Relaxed structures from a DFT study of an adlayer of RuCp on Al-terminated RuAl(100)

They can include metastable forms and reference structures, such as a clean host or a free molecule. Learned potentials proposed many of the starting structures, and made any amorphous part.

A slab (Al72C45H45Ru63), relaxed in rev-vdW-DF2 with the first 72 atoms held:
225
Lattice="12.6974 0 0 0 12.6974 0 0 0 27.5" pbc="T T F"
Al 0 0 6
Al 4.233 0 6
Al 8.465 0 6
Al 2.116 2.116 6
Al 6.349 2.116 6
Al 10.581 2.116 6
Al 0 4.233 6
Al 4.233 4.233 6
Al 8.465 4.233 6
Al 2.116 6.349 6
Al 6.349 6.349 6
Al 10.581 6.349 6
Al 0 8.465 6
Al 4.233 8.465 6
Al 8.465 8.465 6
Al 2.116 10.581 6
Al 6.349 10.581 6
Al 10.581 10.581 6
Ru 2.116 0 7.496
Ru 6.349 0 7.496
Ru 10.581 0 7.496
Ru 0 2.116 7.496
Ru 4.233 2.116 7.496
Ru 8.465 2.116 7.496
Ru 2.116 4.233 7.496
Ru 6.349 4.233 7.496
Ru 10.581 4.233 7.496
Ru 0 6.349 7.496
Ru 4.233 6.349 7.496
Ru 8.465 6.349 7.496
Ru 2.116 8.465 7.496
Ru 6.349 8.465 7.496
Ru 10.581 8.465 7.496
Ru 0 10.581 7.496
Ru 4.233 10.581 7.496
Ru 8.465 10.581 7.496
Al 0 0 8.993
Al 4.233 0 8.993
Al 8.465 0 8.993
Al 2.116 2.116 8.993
Al 6.349 2.116 8.993
Al 10.581 2.116 8.993
Al 0 4.233 8.993
Al 4.233 4.233 8.993
Al 8.465 4.233 8.993
Al 2.116 6.349 8.993
Al 6.349 6.349 8.993
Al 10.581 6.349 8.993
Al 0 8.465 8.993
Al 4.233 8.465 8.993
Al 8.465 8.465 8.993
Al 2.116 10.581 8.993
Al 6.349 10.581 8.993
Al 10.581 10.581 8.993
Ru 2.116 0 10.489
Ru 6.349 0 10.489
Ru 10.581 0 10.489
Ru 0 2.116 10.489
Ru 4.233 2.116 10.489
Ru 8.465 2.116 10.489
Ru 2.116 4.233 10.489
Ru 6.349 4.233 10.489
Ru 10.581 4.233 10.489
Ru 0 6.349 10.489
Ru 4.233 6.349 10.489
Ru 8.465 6.349 10.489
Ru 2.116 8.465 10.489
Ru 6.349 8.465 10.489
Ru 10.581 8.465 10.489
Ru 0 10.581 10.489
Ru 4.233 10.581 10.489
Ru 8.465 10.581 10.489
Al 0.011 4.23 11.946
Al 10.576 6.377 11.948
Al 6.351 10.567 11.936
Al 4.206 0.019 11.972
Al 8.501 0 11.993
Al 2.131 2.091 11.972
Al 6.343 2.15 12.003
Al 10.57 2.079 11.99
Al 4.265 4.229 12.011
Al 8.431 4.205 11.996
Al 6.321 6.333 11.98
Al 2.133 6.37 11.974
Al 4.219 8.445 11.986
Al 0.011 8.493 11.989
Al 8.465 8.459 11.952
Al 2.082 10.58 11.992
Al 10.591 10.606 11.986
Al 12.693 12.684 12.002
Ru 0.004 2.091 13.438
Ru 2.104 4.229 13.416
Ru 10.611 4.271 13.385
Ru 8.436 6.337 13.438
Ru 0.003 6.374 13.433
Ru 4.194 10.567 13.413
Ru 6.335 12.655 13.415
Ru 4.229 2.118 13.516
Ru 8.467 2.084 13.505
Ru 4.231 6.354 13.508
Ru 6.372 8.491 13.475
Ru 10.552 8.476 13.468
Ru 8.486 10.569 13.452
Ru 12.679 10.6 13.501
Ru 2.143 0.019 13.604
Ru 2.112 8.437 13.644
Ru 6.346 4.245 13.774
Ru 10.579 12.678 13.752
Al 6.316 10.597 14.814
Al 6.343 1.865 14.921
Al 10.638 2.305 14.92
Al 8.635 4.239 14.945
Al 12.69 4.245 14.921
Al 10.544 6.361 14.889
Al 6.346 6.503 14.904
Al 2.077 2.273 14.954
Al 2.089 6.162 14.997
Al 8.507 8.448 14.969
Al 4.363 8.51 15.015
Al 12.508 8.492 14.987
Al 2.11 10.642 14.968
Al 4.342 12.631 14.989
Al 8.277 12.571 15.036
Al 0.091 0.007 15.056
Al 4.053 4.271 15.057
Al 10.561 10.493 15.072
Ru 2.05 8.406 16.165
Ru 10.483 0.25 16.284
Ru 6.346 3.944 16.259
Ru 10.656 4.388 16.332
Ru 2.234 0.256 16.38
Ru 1.913 4.235 16.47
Ru 10.478 8.387 16.461
Ru 6.494 8.76 16.501
Ru 6.188 12.25 16.568
H 8.656 2.189 16.791
H 7.499 6.003 16.919
H 4.367 2.24 17.158
H 11.623 6.85 17.268
C 9.292 1.55 17.389
H 9.192 5.396 17.448
H 4.876 6.524 17.371
C 7.094 6.892 17.398
H 6.84 1.307 17.459
H 0.229 2.025 17.479
H 1.16 10.775 17.46
C 5.167 2.796 17.617
H 11.771 10.94 17.615
C 6.497 2.317 17.718
C 5.702 7.15 17.69
C 1.488 9.784 17.719
C 1.053 1.417 17.817
H 2.759 2.862 17.835
H 11.084 2.884 17.812
H 12.258 8.702 17.8
H 3.716 9.98 17.838
H 9.295 10.069 17.784
H 8.068 12.402 17.778
C 8.982 0.265 17.942
C 2.404 1.838 17.933
C 10.564 1.922 17.934
C 0.637 8.67 17.867
C 2.835 9.353 17.932
C 5.147 4.123 18.146
H 12.692 5.03 18.147
C 10.938 6.683 18.138
C 7.882 7.842 18.098
C 1.009 0.058 18.24
H 4.277 4.752 18.224
C 10.046 5.51 18.153
C 1.419 7.542 18.157
H 8.961 7.807 18.178
C 2.772 7.95 18.225
C 7.295 3.338 18.315
H 0.111 12.172 18.348
C 3.191 0.76 18.425
H 1.022 6.563 18.357
H 2.66 5.593 18.468
H 3.578 7.295 18.509
C 5.671 8.295 18.54
C 10.097 9.791 18.481
C 11.344 10.496 18.509
H 8.348 3.277 18.551
C 6.453 4.423 18.614
H 6.917 11.208 18.577
C 2.321 12.37 18.63
H 4.244 0.775 18.682
C 0.736 4.453 18.703
C 7.003 8.742 18.741
C 10.924 0.96 18.915
C 2.13 4.734 18.865
C 9.945 12.653 18.939
H 4.821 8.722 19.04
C 6.165 11.896 18.988
H 6.771 5.331 19.116
H 2.614 11.431 19.072
H 7.28 9.58 19.37
C 9.909 5.12 19.511
C 11.37 6.869 19.472
H 4.529 10.416 19.506
H 7.457 0.965 19.618
H 11.796 1.006 19.558
C 0.383 3.513 19.706
C 5.064 11.322 19.746
H 9.851 11.858 19.672
C 6.581 0.35 19.789
H 12.107 7.588 19.813
C 9.858 9.389 19.849
C 11.894 10.43 19.791
H 12.073 3.155 19.895
H 9.253 4.346 19.905
C 2.604 3.955 19.964
H 0.163 10.814 20.116
H 9.008 8.841 20.24
H 3.623 3.934 20.346
C 10.726 5.943 20.301
C 1.524 3.223 20.477
C 10.943 9.781 20.625
C 4.79 12.108 20.843
C 5.732 0.493 20.866
H 1.567 2.537 21.322
H 10.857 5.861 21.379
H 5.792 1.272 21.625
H 3.997 11.938 21.572
H 11.054 9.598 21.693
